Relaxed surfaces of RbSc7Ta2O2B16 (P2/m)

Miller indices refer to the conventional cell with roughly a = 5.4 Å, b = 3.1 Å, c = 34.3 Å, beta = 93.0°. A slab's termination, or an adsorbate's site, needn't be the most stable one. Unless it was free, the lattice is the bulk crystal's, which may come from another functional.

A (001) slab (32 B, 4 O, 2 Rb, 14 Sc and 4 Ta atoms), relaxed in r2SCAN+rVV10 with the first 46 atoms held:
56
Lattice="3.1203 0 0 0 5.4118 0 0 0 50.0097" pbc="T T F"
B 1.56 0.9 12.961
B 0 1.802 13.021
B 0 3.61 12.959
B 1.56 4.511 13.023
Sc 0 0.001 14.735
Sc 1.56 2.705 14.729
B 1.56 0.916 16.506
B 0 1.818 16.498
B 0 3.594 16.501
B 1.56 4.497 16.504
Sc 0 0 18.192
Ta 1.56 2.706 18.205
B 1.56 0.898 19.864
B 0 1.809 19.884
B 0 3.603 19.885
B 1.56 4.515 19.862
Ta 0 0 21.541
Sc 1.56 2.706 21.553
B 1.56 0.89 23.247
B 0 1.792 23.242
B 0 3.619 23.243
B 1.56 4.522 23.247
Sc 0 0 25.005
Sc 1.56 2.706 25.005
B 1.56 0.89 26.763
B 0 1.792 26.767
B 0 3.619 26.767
B 1.56 4.522 26.762
Ta 0 0 28.468
Sc 1.56 2.706 28.457
B 1.56 0.897 30.148
B 0 1.809 30.125
B 0 3.603 30.125
B 1.56 4.514 30.146
Sc 0 0 31.818
Ta 1.56 2.706 31.804
B 1.56 0.915 33.506
B 0 1.818 33.509
B 0 3.594 33.512
B 1.56 4.496 33.504
Sc 1.56 2.707 35.281
Sc 0 5.411 35.275
B 1.56 0.901 36.987
B 0 3.609 36.988
B 1.56 4.511 37.049
B 0 1.802 37.051
Rb 1.56 0.834 8.023
O 0 1.774 10.087
O 1.56 4.538 10.143
Sc 1.56 2.718 11.086
Sc 0 5.404 11.161
Sc 1.56 2.714 38.844
Sc 0 5.4 38.928
O 1.56 0.933 39.921
O 0 3.58 39.869
Rb 0 1.877 41.986

A (110) slab (128 B, 16 O, 8 Rb, 56 Sc and 16 Ta atoms), relaxed in r2SCAN+rVV10 with the first 98 atoms held:
224
Lattice="6.2469 0 0 -1.5604 34.1216 0 0 0 28.9277" pbc="T T F"
B 0.016 8.406 12.149
B 3.116 8.401 12.135
B 0.003 11.947 12.235
B 3.129 11.945 12.236
Rb 0.005 16.954 12.368
Rb 3.129 16.954 12.368
B 0.008 21.961 12.502
B 3.129 21.963 12.501
B -0.006 25.502 12.588
B 3.142 25.506 12.602
B 0.002 28.885 12.681
B 3.126 28.863 12.681
B 0.017 32.241 12.778
B 3.119 32.246 12.766
B 1.577 1.643 12.871
B 4.68 1.639 12.859
B 1.563 5 12.951
B 4.686 5.022 12.952
B 1.555 8.385 13.036
B 4.702 8.379 13.05
B 1.568 11.861 13.136
B 4.69 11.859 13.134
O 1.567 14.81 13.213
O 4.69 14.808 13.212
Sc 1.57 20.145 13.355
Sc 4.692 20.151 13.354
Sc 1.57 23.713 13.449
Sc 4.692 23.707 13.448
Sc 1.569 27.169 13.54
Ta 4.693 27.182 13.54
Ta 1.57 30.517 13.628
Sc 4.693 30.528 13.629
Sc -1.554 33.979 13.72
Sc 1.569 33.979 13.72
Sc 0.006 3.308 13.811
Ta 3.13 3.32 13.811
Ta 0.006 6.654 13.899
Sc 3.13 6.668 13.899
Sc 0.007 10.13 13.991
Sc 3.129 10.124 13.99
Sc 0.007 13.685 14.085
Sc 3.13 13.691 14.084
O 0.009 19.028 14.227
O 3.132 19.026 14.226
B 0.01 21.977 14.305
B 3.131 21.976 14.304
B -0.003 25.457 14.39
B 3.145 25.451 14.403
B 0.013 28.814 14.487
B 3.137 28.836 14.488
B 0.019 32.198 14.58
B 3.122 32.194 14.568
B 1.58 1.59 14.673
B 4.683 1.595 14.661
B 1.573 4.973 14.758
B 4.697 4.952 14.758
B 1.557 8.33 14.838
B 4.705 8.335 14.852
B 1.57 11.873 14.939
B 4.691 11.876 14.937
Rb 1.57 16.883 15.071
Rb 4.694 16.883 15.071
B 1.57 21.892 15.203
B 4.697 21.889 15.204
B 1.583 25.435 15.304
B 4.683 25.43 15.29
B 1.568 28.792 15.383
B 4.691 28.814 15.384
B 1.561 32.175 15.469
B 4.705 32.17 15.48
B 0.018 1.572 15.573
B 3.121 1.567 15.561
B 0.004 4.929 15.654
B 3.128 4.951 15.654
B -0.004 8.314 15.738
B 3.143 8.308 15.752
B 0.01 11.789 15.838
B 3.131 11.788 15.836
O 0.009 14.739 15.915
O 3.132 14.737 15.915
Sc 0.011 20.074 16.057
Sc 3.134 20.08 16.057
Sc 0.012 23.641 16.152
Sc 3.134 23.636 16.15
Sc 0.011 27.097 16.242
Ta 3.135 27.111 16.243
Ta 0.011 30.446 16.331
Sc 3.134 30.457 16.331
Sc 0.011 33.908 16.422
Sc 3.134 33.908 16.422
Ta 1.571 3.248 16.513
Sc 4.695 3.237 16.513
Sc 1.571 6.597 16.601
Ta 4.695 6.583 16.601
Sc 1.57 10.053 16.692
Sc 4.695 10.058 16.693
Sc 1.571 13.62 16.786
Sc 4.696 13.614 16.787
Sc 4.695 20.579 7.943
Sc 1.565 20.49 7.977
Rb 1.573 14.424 8.127
Sc 1.563 23.986 8.091
Sc 4.689 24.001 8.097
O -0.029 19.432 8.584
O 3.166 19.433 8.574
B 0.007 22.269 8.939
B 3.127 22.269 8.944
Rb 4.694 17.078 9.05
B 3.123 25.458 9.12
B 0.002 25.545 9.16
B 3.127 32.244 9.521
B 0.002 32.33 9.521
B 4.685 4.94 9.672
B 1.563 5.096 9.68
B 1.566 8.366 9.762
B 4.689 8.427 9.752
B 1.569 22.085 9.784
B 4.689 22.099 9.786
B 4.689 12.032 9.907
B 1.556 25.612 9.888
B 4.694 25.62 9.891
B 1.566 12.029 9.951
B 1.564 32.275 10.004
B 4.688 32.272 10.001
B -0.003 4.968 10.178
B 3.128 4.96 10.186
B 0.004 8.413 10.272
B 3.125 8.411 10.263
B 0.002 12.001 10.349
B 3.13 12.005 10.348
O 0.015 15.056 10.528
O 3.12 15.055 10.528
Sc 0.008 20.225 10.604
Sc 3.127 20.214 10.601
Sc 0.006 23.79 10.809
Sc 3.128 23.79 10.816
Sc 3.128 27.278 10.797
Sc 0.005 30.489 10.911
Ta 0 27.149 10.975
Sc 3.126 34.087 11.011
Sc 1.563 3.268 11.086
Ta 3.123 30.622 11.082
Sc 0.002 34.102 11.063
Sc 4.688 6.674 11.198
Sc 4.691 14.046 11.223
Ta 4.69 3.355 11.279
Ta 1.562 6.684 11.263
Sc 1.567 10.15 11.313
Sc 4.688 10.176 11.333
Sc 1.567 14.05 11.3
O 4.691 19.133 11.444
O 1.569 19.182 11.488
B 1.568 22.07 11.617
B 4.691 22.059 11.616
B 4.687 25.544 11.726
B 1.571 25.553 11.712
B 1.573 28.862 11.797
B 4.689 28.881 11.799
B 1.561 32.275 11.88
B 4.697 32.264 11.869
B -0.024 1.656 11.994
B 3.148 1.653 12.015
B 0.015 4.98 12.055
B 3.122 4.998 12.06
O 1.575 19.004 16.779
O 4.693 19.006 16.781
B 1.588 25.395 17.086
B 4.683 25.401 17.117
B 1.572 21.931 17.185
B 4.696 21.935 17.18
B 4.702 28.739 17.2
B 1.579 28.751 17.192
B 1.563 32.123 17.267
B 4.708 32.142 17.258
B 0.024 1.514 17.383
B 3.126 1.525 17.365
B 3.138 4.899 17.45
B 0.013 4.922 17.46
B 3.143 8.285 17.53
B -0.002 8.254 17.554
B 0.009 11.775 17.644
B 3.134 21.92 17.634
B 3.133 11.79 17.651
B 0.01 21.904 17.652
B 0.044 25.495 17.931
B 3.117 25.481 17.926
B 0.008 28.705 18.096
B 3.139 28.733 18.089
B -0.009 32.094 18.129
B 3.165 32.092 18.148
Rb 0.005 16.904 18.218
B 1.58 1.488 18.264
B 4.693 1.499 18.278
B 1.568 4.927 18.347
B 4.697 4.901 18.337
B 1.595 8.216 18.437
B 4.677 8.227 18.415
B 1.573 11.617 18.518
B 4.694 11.619 18.518
O 1.535 14.479 18.788
O 4.73 14.478 18.792
Ta 1.579 26.967 18.767
Ta 4.698 30.384 18.869
Sc 4.704 26.879 19.005
Ta 0.019 3.161 19.066
Ta 3.136 6.571 19.076
Sc 1.577 30.444 19.055
Sc -1.545 33.79 19.128
Sc 1.579 33.78 19.083
Sc 3.135 3.274 19.231
Rb 3.127 19.324 19.152
Sc 0.007 6.528 19.295
Sc 3.135 9.949 19.349
Sc 0.012 9.971 19.336
Sc 0.01 13.353 19.444
Sc 3.133 13.43 19.407
B 0.021 28.663 19.964
B 3.143 28.669 19.957
B 1.577 1.493 20.132
B 4.7 1.492 20.137
B 1.585 28.561 20.434
B 4.705 28.762 20.447
B 3.14 1.435 20.62
B 0.014 1.528 20.616

A (112) slab (128 B, 16 O, 8 Rb, 56 Sc and 16 Ta atoms), relaxed in r2SCAN+rVV10 with the first 96 atoms held:
224
Lattice="6.2469 0 0 1.5567 34.6877 0 0 0 28.488" pbc="T T F"
B 1.548 32.633 11.912
B 4.692 32.627 11.923
B 1.567 4.87 12.285
B 4.69 4.891 12.288
Sc 3.124 10.104 12.334
Sc 6.246 10.099 12.332
O 1.561 14.847 12.294
O 4.684 14.849 12.295
B 1.573 25.666 12.47
B 4.673 25.674 12.458
Sc 3.122 30.802 12.496
Ta 6.245 30.791 12.494
B 3.136 1.404 12.564
B 6.238 1.402 12.551
B 3.125 22.023 12.707
B 6.246 22.026 12.705
B 1.575 8.198 12.905
B 4.674 8.195 12.89
Sc 3.124 13.602 12.981
Sc 6.247 13.608 12.981
B 1.565 28.997 13.081
B 4.688 28.975 13.077
Sc 3.122 34.196 13.124
Sc 6.245 34.196 13.124
B 3.121 4.708 13.166
B 6.245 4.73 13.17
Sc 1.562 20.103 13.267
Sc 4.687 20.097 13.266
B 3.111 25.507 13.343
B 6.259 25.51 13.357
B 1.561 11.682 13.541
B 4.688 11.679 13.542
B 1.551 32.3 13.684
B 4.695 32.303 13.696
Sc 1.565 2.903 13.751
Ta 4.688 2.914 13.753
B 3.113 8.039 13.777
B 6.261 8.031 13.79
Sc 1.562 23.601 13.913
Sc 4.688 23.606 13.915
O 3.126 18.858 13.953
O 6.249 18.856 13.953
B 3.119 28.835 13.963
B 6.243 28.813 13.959
B 3.138 1.072 14.335
B 6.241 1.078 14.324
Ta 1.565 6.195 14.36
Sc 4.688 6.208 14.362
B 3.127 11.456 14.417
B 6.248 11.455 14.415
Rb 1.564 16.607 14.453
Rb 4.687 16.607 14.453
B 3.127 21.758 14.49
B 6.248 21.757 14.489
Ta 1.563 27.019 14.546
Sc 4.687 27.006 14.543
B 3.134 32.135 14.581
B 6.236 32.142 14.57
B 3.131 4.4 14.946
B 6.256 4.379 14.943
Sc 1.566 9.613 14.992
Sc 4.687 9.607 14.99
O 3.126 14.358 14.953
O 6.249 14.356 14.952
B 3.114 25.183 15.116
B 6.262 25.175 15.128
B 1.577 0.913 15.222
B 4.68 0.911 15.209
Sc 1.563 30.31 15.154
Ta 4.687 30.299 15.152
B 1.567 21.532 15.365
B 4.687 21.534 15.364
B 3.116 7.704 15.548
B 6.263 7.706 15.563
Sc 1.566 13.111 15.639
Sc 4.688 13.116 15.639
B 3.13 28.484 15.735
B 6.254 28.505 15.739
B 1.563 4.217 15.824
B 4.686 4.238 15.828
Sc 1.563 33.705 15.782
Sc 4.687 33.705 15.782
Sc 3.128 19.606 15.924
Sc 6.251 19.611 15.925
B 1.553 25.016 16.001
B 4.7 25.018 16.015
B 3.129 11.188 16.2
B 6.25 11.19 16.199
B 6.239 31.809 16.342
Ta 3.13 2.423 16.411
Sc 6.253 2.412 16.409
B 1.555 7.547 16.435
B 4.702 7.539 16.448
B 3.136 31.811 16.354
Sc 3.129 23.115 16.573
Sc 6.251 23.109 16.571
Rb 1.555 14.699 7.176
Sc 1.563 21.23 8.016
Sc 4.685 21.34 7.998
Rb 4.688 17.663 8.203
O 3.167 20.093 8.45
O 6.205 20.092 8.451
Sc 1.559 24.61 8.654
Sc 4.683 24.662 8.659
B 1.557 33.121 8.707
B 4.678 33.215 8.72
B 3.12 22.865 9.21
B 6.249 22.867 9.21
Sc 1.563 27.994 9.243
B 3.118 33.086 9.19
B 6.241 33.083 9.192
O 3.109 15.069 9.48
O 6.26 15.076 9.486
Ta 4.682 27.918 9.453
B 3.14 26.19 9.849
B 6.225 26.204 9.832
Sc 4.682 31.187 9.807
B 6.246 5.162 9.918
B 3.124 5.315 9.95
B 1.562 22.56 10.043
B 4.685 22.579 10.045
Ta 1.552 31.273 9.99
Sc 4.685 14.103 10.271
B 1.558 5.123 10.428
B 4.687 5.113 10.429
Sc 1.561 14.113 10.363
B 3.12 29.442 10.442
B 6.25 29.417 10.431
Sc 3.12 0.042 10.516
Sc 6.245 0.037 10.463
B 3.125 8.536 10.544
B 6.247 8.588 10.53
Sc 3.124 20.609 10.558
Sc 6.246 20.604 10.552
B 1.572 26.024 10.691
B 4.674 25.993 10.715
B 4.683 8.497 11.042
B 3.125 32.792 11.026
B 6.238 32.801 11.041
Sc 3.123 3.297 11.063
B 1.563 8.498 11.05
B 3.122 12.227 11.088
B 6.248 12.223 11.084
O 4.687 19.415 11.223
Ta 6.249 3.35 11.259
O 1.561 19.444 11.256
Sc 3.119 24.126 11.259
Sc 6.251 24.129 11.262
B 1.557 29.286 11.304
B 4.68 29.306 11.317
Rb 3.109 17.138 11.409
Rb 6.261 17.139 11.415
B 1.535 1.56 11.699
B 4.707 1.555 11.719
Sc 6.249 6.643 11.696
B 1.562 11.961 11.709
B 4.686 11.967 11.7
Ta 3.12 6.637 11.767
B 1.56 22.275 11.842
B 4.686 22.277 11.84
Ta 3.123 27.514 11.915
Sc 6.25 27.5 11.915
O 1.562 18.446 16.479
O 4.693 18.446 16.48
B 1.555 28.385 16.629
B 4.694 28.366 16.62
B 1.582 0.577 16.999
B 4.684 0.59 16.983
Sc 3.124 5.715 16.995
Ta 6.253 5.703 16.994
B 1.567 10.926 17.059
B 4.689 10.922 17.058
Ta 6.254 26.58 17.142
Sc 3.128 26.576 17.21
B 1.594 31.66 17.207
B 4.669 31.666 17.187
B 1.566 21.257 17.318
B 4.69 21.254 17.321
Rb 3.127 16.12 17.506
B 1.571 3.928 17.603
B 4.695 3.911 17.591
Sc 3.12 9.062 17.596
Sc 6.259 9.069 17.6
Ta 3.127 29.87 17.647
O 1.591 13.689 17.757
O 4.664 13.686 17.753
B 3.128 21.165 17.774
B 6.251 21.18 17.761
B 3.138 0.415 17.867
B 6.251 0.422 17.881
B 1.564 24.719 17.853
B 4.692 24.719 17.862
Sc 6.253 29.927 17.851
B 1.556 7.194 18.222
B 4.7 7.22 18.202
Sc 3.127 12.476 18.288
Sc 6.251 12.525 18.27
B 3.128 24.621 18.371
B 6.25 24.672 18.359
Sc 3.13 33.179 18.443
Sc 6.255 33.174 18.39
B 3.123 3.798 18.478
B 6.257 3.774 18.468
B 1.573 28.103 18.482
B 4.689 28.111 18.476
B 1.565 10.588 18.844
Rb 6.25 18.354 18.83
Ta 1.577 1.941 18.919
B 4.692 10.59 18.851
B 6.253 27.901 18.955
B 3.131 28.053 18.987
Sc 4.693 2.029 19.099
B 3.153 7.017 19.076
B 6.234 7.03 19.059
Ta 4.694 5.298 19.457
B 3.13 10.314 19.596
B 6.252 10.33 19.6
B 0.01 0.127 19.717
B 3.135 0.132 19.716
Sc 1.564 5.23 19.665
B 4.697 0.001 20.188
B 1.571 0.095 20.201
Sc 4.694 8.648 20.286
Sc 1.566 8.679 20.287

A (11-2) slab (128 B, 16 O, 8 Rb, 56 Sc and 16 Ta atoms), relaxed in r2SCAN+rVV10 with the first 110 atoms held:
224
Lattice="6.2469 0 0 1.5694 34.4061 0 0 0 29.5152" pbc="T T F"
B 1.573 5.923 12.186
B 4.697 5.902 12.189
B 3.131 12.823 12.181
B 6.257 12.825 12.182
B 3.124 26.564 12.178
B 6.272 26.571 12.191
Sc 1.576 31.692 12.416
Ta 4.699 31.681 12.418
B 1.58 2.569 12.633
B 4.683 2.572 12.621
B 3.143 9.373 12.644
B 6.243 9.377 12.629
B 3.138 23.054 12.65
B 6.259 23.056 12.648
Sc 1.571 14.781 12.831
Sc 4.696 14.776 12.833
Ta 1.576 28.373 12.855
Sc 4.699 28.36 12.857
B 3.128 6.042 13.075
B 6.251 6.02 13.078
B 3.149 33.49 13.094
B 6.252 33.484 13.083
Sc 1.57 11.244 13.298
Sc 4.695 11.249 13.298
Rb 3.135 18.088 13.304
Rb 6.259 18.088 13.304
Sc 1.575 24.927 13.31
Sc 4.7 24.933 13.31
B 3.121 2.686 13.514
B 6.265 2.692 13.526
B 3.143 30.134 13.533
B 6.266 30.156 13.531
Sc 1.571 7.816 13.752
Ta 4.695 7.803 13.753
Sc 1.575 21.401 13.776
Sc 4.7 21.395 13.777
B 3.133 13.123 13.959
B 6.259 13.121 13.961
B 3.127 26.803 13.964
B 6.275 26.8 13.979
B 1.588 33.604 13.987
B 4.691 33.607 13.975
Ta 1.571 4.496 14.19
Sc 4.695 4.485 14.192
B 3.146 9.612 14.43
B 6.246 9.605 14.417
B 3.14 23.353 14.427
B 6.261 23.352 14.426
B 1.574 30.274 14.419
B 4.698 30.253 14.422
O 1.573 16.102 14.475
O 4.697 16.104 14.475
Sc 1.571 1.062 14.644
Sc 4.695 1.062 14.644
O 3.139 20.429 14.813
O 6.262 20.427 14.814
B 3.138 6.256 14.869
B 6.261 6.278 14.866
B 1.573 13.177 14.861
B 4.698 13.179 14.862
B 1.566 26.918 14.858
B 4.713 26.925 14.871
Ta 3.141 32.035 15.098
Sc 6.264 32.046 15.096
B 3.124 2.926 15.301
B 6.268 2.923 15.313
B 1.585 9.727 15.324
B 4.684 9.731 15.309
B 1.579 23.408 15.329
B 4.7 23.41 15.328
Sc 3.137 15.13 15.512
Sc 6.259 15.135 15.511
Sc 3.141 28.714 15.536
Ta 6.264 28.728 15.535
B 1.569 6.396 15.755
B 4.693 6.374 15.757
B 1.591 33.845 15.774
B 4.694 33.838 15.762
Sc 3.137 11.603 15.978
Sc 6.259 11.598 15.978
Rb 1.577 18.442 15.984
Rb 4.7 18.442 15.984
Sc 3.142 25.287 15.99
Sc 6.264 25.281 15.99
B 1.563 3.04 16.194
B 4.707 3.046 16.205
B 1.584 30.488 16.213
B 4.708 30.51 16.211
Ta 3.136 8.157 16.433
Sc 6.26 8.17 16.432
Sc 3.141 21.749 16.457
Sc 6.263 21.755 16.455
B 1.574 13.477 16.638
B 4.7 13.475 16.64
B 1.569 27.158 16.644
B 4.716 27.154 16.659
B 3.132 33.961 16.655
B 6.276 33.958 16.667
Sc 3.136 4.839 16.872
Ta 6.26 4.85 16.87
B 1.588 9.966 17.11
B 4.687 9.959 17.097
B 1.581 23.707 17.107
B 4.702 23.706 17.106
B 3.139 30.607 17.102
B 6.262 30.628 17.099
O 3.139 16.458 17.154
O 6.262 16.456 17.155
Sc 3.136 1.416 17.324
Sc 6.26 1.416 17.324
Sc 1.57 24.363 7.981
Sc 4.692 24.35 7.977
Sc 1.577 20.938 8.384
Sc 4.694 20.87 8.426
B 6.251 25.974 8.756
B 3.13 26.069 8.782
B 3.135 22.783 9.084
B 6.256 22.782 9.09
O 3.103 19.914 9.196
O 6.291 19.912 9.186
B 4.685 26.247 9.49
B 1.575 26.253 9.493
Rb 4.7 15.008 9.673
Sc 3.132 31.371 9.721
B 6.249 5.724 9.839
B 3.127 5.528 9.861
B 4.698 22.741 9.947
B 1.571 22.752 9.946
Ta 6.257 31.439 9.965
Sc 6.257 28.042 10.125
Rb 1.576 17.58 10.177
B 1.565 5.689 10.325
B 4.688 5.684 10.331
Ta 3.128 27.945 10.321
B 1.557 32.991 10.479
B 4.71 33 10.487
Sc 3.135 24.592 10.688
Sc 6.258 24.593 10.695
B 1.582 29.805 10.849
B 4.684 29.78 10.846
Sc 3.127 7.602 11.005
Sc 3.136 21.034 11.054
Sc 6.257 21.022 11.052
Ta 6.253 7.546 11.24
B 1.57 26.472 11.318
B 4.699 26.478 11.303
B 3.149 33.232 11.269
B 6.252 33.267 11.292
Sc 6.254 4.065 11.489
B 4.695 12.743 11.646
B 1.57 12.752 11.628
Ta 3.134 4.156 11.667
B 3.133 29.927 11.725
B 6.253 29.906 11.732
B 1.54 9.141 11.833
B 4.711 9.157 11.838
B 1.574 23.009 11.759
B 4.698 23.02 11.758
Sc 3.12 0.726 11.919
Sc 6.263 0.688 11.945
O 3.136 15.732 11.941
O 6.254 15.733 11.943
O 1.573 20.096 12.055
O 4.699 20.149 12.086
O 1.577 20.801 17.348
O 4.704 20.8 17.346
B 6.251 27.372 17.444
B 1.579 6.631 17.543
B 4.703 6.654 17.546
B 3.138 13.536 17.525
B 6.261 13.533 17.524
B 3.172 27.39 17.451
B 6.263 23.786 17.642
B 3.142 23.778 17.659
Ta 1.582 32.452 17.734
Sc 4.703 32.429 17.819
B 1.565 3.282 17.992
B 4.711 3.261 18.01
B 3.142 10.067 17.968
B 6.257 10.06 17.984
Ta 4.707 28.969 18.04
Sc 1.573 15.529 18.203
Sc 4.705 15.542 18.203
Sc 1.586 28.894 18.288
B 3.14 6.756 18.423
B 6.256 6.776 18.424
B 3.139 34.2 18.464
B 6.274 34.2 18.476
Sc 1.576 11.957 18.596
Sc 4.701 11.956 18.588
B 3.132 3.395 18.89
B 6.269 3.381 18.877
Ta 1.583 8.607 18.966
B 3.151 30.781 18.975
B 6.266 30.777 18.975
Rb 3.136 18.99 19.099
B 3.145 0.027 19.207
Sc 4.7 8.508 19.161
B 1.58 34.352 19.19
B 3.141 13.809 19.327
B 6.261 13.82 19.327
Ta 4.706 5.147 19.403
B 1.585 30.945 19.441
Sc 1.577 5.301 19.548
B 4.708 30.775 19.478
Rb 6.259 21.515 19.616
B 3.135 10.296 19.795
B 6.273 10.302 19.797
Sc 1.576 1.613 20.036
Sc 4.699 1.674 20.039
O 1.61 16.652 20.052
O 4.667 16.652 20.063
B 1.576 13.78 20.19
B 4.703 13.779 20.185
B 1.581 10.49 20.5
B 4.706 10.583 20.528
B 3.14 3.686 20.744
B 6.262 3.674 20.733
Sc 6.265 15.7 20.831
Sc 3.135 15.629 20.872
B 1.579 3.692 21.211
B 4.701 3.776 21.206
Sc 3.141 12.202 21.296
Sc 6.266 12.213 21.3

A (112) slab (128 B, 16 O, 8 Rb, 56 Sc and 16 Ta atoms), relaxed in r2SCAN+rVV10 with the first 128 atoms held:
224
Lattice="6.2469 0 0 1.5567 34.6877 0 0 0 30.499" pbc="T T F"
B 6.233 8.687 12.243
B 3.134 8.689 12.257
Sc 1.558 14.099 12.334
Sc 4.683 14.094 12.334
B 3.124 29.488 12.434
B 6.247 29.466 12.43
Sc 0 0 12.477
Sc 3.123 0 12.477
B 1.557 5.221 12.523
B 4.68 5.2 12.519
Sc 3.121 20.594 12.62
Sc 6.245 20.589 12.619
B 1.571 26.001 12.71
B 4.67 25.999 12.696
B 3.12 12.173 12.894
B 6.246 12.171 12.895
B 3.109 32.792 13.037
B 6.254 32.794 13.049
Sc 3.123 3.395 13.104
Ta 6.247 3.406 13.106
B 1.572 8.522 13.142
B 4.672 8.53 13.13
O 1.561 19.347 13.306
O 4.685 19.349 13.306
Sc 3.121 24.092 13.266
Sc 6.246 24.097 13.268
B 1.555 29.305 13.312
B 4.678 29.326 13.315
B 1.553 1.57 13.677
B 4.697 1.563 13.688
Ta 3.123 6.686 13.712
Sc 6.247 6.699 13.715
B 1.56 11.946 13.768
B 4.685 11.948 13.77
Rb 3.123 17.098 13.806
Rb 6.246 17.098 13.806
B 1.56 22.249 13.841
B 4.685 22.25 13.843
Ta 3.122 27.51 13.899
Sc 6.245 27.497 13.896
B 1.548 32.633 13.923
B 4.692 32.627 13.934
B 1.567 4.87 14.296
B 4.69 4.891 14.299
Sc 3.124 10.104 14.345
Sc 6.246 10.099 14.343
O 1.561 14.847 14.305
O 4.684 14.849 14.306
B 1.573 25.666 14.481
B 4.673 25.674 14.469
Sc 3.122 30.802 14.507
Ta 6.245 30.791 14.505
B 3.136 1.404 14.575
B 6.238 1.402 14.562
B 3.125 22.023 14.718
B 6.246 22.026 14.716
B 1.575 8.198 14.916
B 4.674 8.195 14.901
Sc 3.124 13.602 14.992
Sc 6.247 13.608 14.992
B 1.565 28.997 15.092
B 4.688 28.975 15.088
Sc 3.122 34.196 15.135
Sc 6.245 34.196 15.135
B 3.121 4.708 15.177
B 6.245 4.73 15.181
Sc 1.562 20.103 15.278
Sc 4.687 20.097 15.277
B 3.111 25.507 15.354
B 6.259 25.51 15.368
B 1.561 11.682 15.552
B 4.688 11.679 15.553
B 1.551 32.3 15.695
B 4.695 32.303 15.707
Sc 1.565 2.903 15.762
Ta 4.688 2.914 15.764
B 3.113 8.039 15.788
B 6.261 8.031 15.801
Sc 1.562 23.601 15.924
Sc 4.688 23.606 15.926
O 3.126 18.858 15.964
O 6.249 18.856 15.964
B 3.119 28.835 15.974
B 6.243 28.813 15.97
B 3.138 1.072 16.346
B 6.241 1.078 16.335
Ta 1.565 6.195 16.371
Sc 4.688 6.208 16.373
B 3.127 11.456 16.428
B 6.248 11.455 16.426
Rb 1.564 16.607 16.464
Rb 4.687 16.607 16.464
B 3.127 21.758 16.501
B 6.248 21.757 16.5
Ta 1.563 27.019 16.557
Sc 4.687 27.006 16.554
B 3.134 32.135 16.592
B 6.236 32.142 16.581
B 3.131 4.4 16.957
B 6.256 4.379 16.954
Sc 1.566 9.613 17.003
Sc 4.687 9.607 17.001
O 3.126 14.358 16.964
O 6.249 14.356 16.963
B 3.114 25.183 17.127
B 6.262 25.175 17.139
B 1.577 0.913 17.233
B 4.68 0.911 17.22
Sc 1.563 30.31 17.165
Ta 4.687 30.299 17.163
B 1.567 21.532 17.376
B 4.687 21.534 17.375
B 3.116 7.704 17.559
B 6.263 7.706 17.574
Sc 1.566 13.111 17.65
Sc 4.688 13.116 17.65
B 3.13 28.484 17.746
B 1.563 4.217 17.835
B 4.686 4.238 17.839
B 6.254 28.505 17.75
Sc 1.563 33.705 17.793
Sc 4.687 33.705 17.793
Sc 3.128 19.606 17.935
Sc 6.251 19.611 17.936
B 1.553 25.016 18.012
B 4.7 25.018 18.026
B 3.129 11.188 18.211
B 6.25 11.19 18.21
Sc 3.115 25.138 7.992
Sc 6.245 25.139 7.991
B 1.558 23.41 8.668
B 4.681 23.384 8.665
B 1.555 26.495 9.258
B 4.678 26.557 9.316
B 3.122 23.122 9.381
B 6.241 23.123 9.386
Sc 1.559 21.223 9.973
Sc 4.682 21.181 9.986
B 3.122 26.545 10.025
B 6.235 26.542 10.022
Rb 4.653 10.676 10.462
Rb 1.562 17.315 10.499
O 3.097 20.043 10.528
O 6.268 20.043 10.531
Sc 1.557 24.611 10.709
Sc 4.682 24.609 10.7
B 1.558 33.12 10.699
B 4.68 33.19 10.694
B 3.12 22.78 11.209
B 6.245 22.783 11.209
Sc 1.559 28.039 11.2
B 3.12 33.073 11.179
B 6.242 33.073 11.184
Ta 4.675 27.882 11.348
O 3.104 15.153 11.732
O 6.261 15.156 11.735
B 6.246 26.2 11.842
Sc 4.682 31.191 11.817
B 6.244 5.259 11.935
B 3.116 26.188 11.857
B 3.12 5.353 11.951
Ta 1.553 31.29 11.999
B 1.559 22.528 12.061
B 4.684 22.515 12.058
B 3.137 31.832 18.345
Ta 3.132 2.429 18.421
Sc 6.248 2.417 18.419
B 1.557 7.535 18.427
B 4.7 7.53 18.425
B 6.238 31.809 18.351
O 1.581 18.554 18.539
O 4.673 18.553 18.54
B 1.568 28.325 18.628
B 4.682 28.295 18.63
B 1.581 0.578 19.01
B 4.684 0.589 18.994
Sc 3.125 5.712 19.004
Ta 6.252 5.703 19.008
Ta 6.251 26.491 19.022
B 1.567 10.926 19.068
B 4.69 10.92 19.067
Sc 3.129 26.36 19.232
B 1.594 31.64 19.217
B 4.666 31.645 19.197
B 1.571 3.929 19.613
B 4.695 3.91 19.601
Sc 3.121 9.06 19.599
Sc 6.259 9.064 19.602
O 4.667 13.664 19.747
Ta 3.128 29.839 19.658
O 1.588 13.666 19.751
Rb 3.123 16.391 19.771
B 3.137 0.411 19.875
B 6.25 0.419 19.891
Rb 6.286 22.872 19.859
Sc 6.252 29.866 19.853
B 1.557 7.193 20.224
B 4.701 7.223 20.2
Sc 3.128 12.49 20.296
Sc 6.252 12.53 20.284
Sc 3.129 33.172 20.446
Sc 6.254 33.165 20.4
B 3.123 3.796 20.487
B 6.257 3.771 20.48
B 1.571 27.969 20.456
B 4.695 27.962 20.462
Ta 1.577 1.941 20.925
B 1.566 10.586 20.857
B 4.692 10.587 20.862
B 6.259 27.784 20.915
B 3.132 27.987 20.952
Sc 4.692 2.028 21.108
B 3.154 7.017 21.078
B 6.234 7.033 21.06
Ta 4.695 5.3 21.461
B 3.131 10.306 21.602
B 6.252 10.319 21.605
B 0.01 0.123 21.726
B 3.135 0.126 21.724
Sc 1.566 5.232 21.672
B 1.571 0.09 22.208
B 6.254 34.684 22.195
Sc 4.694 8.64 22.289
Sc 1.567 8.672 22.291
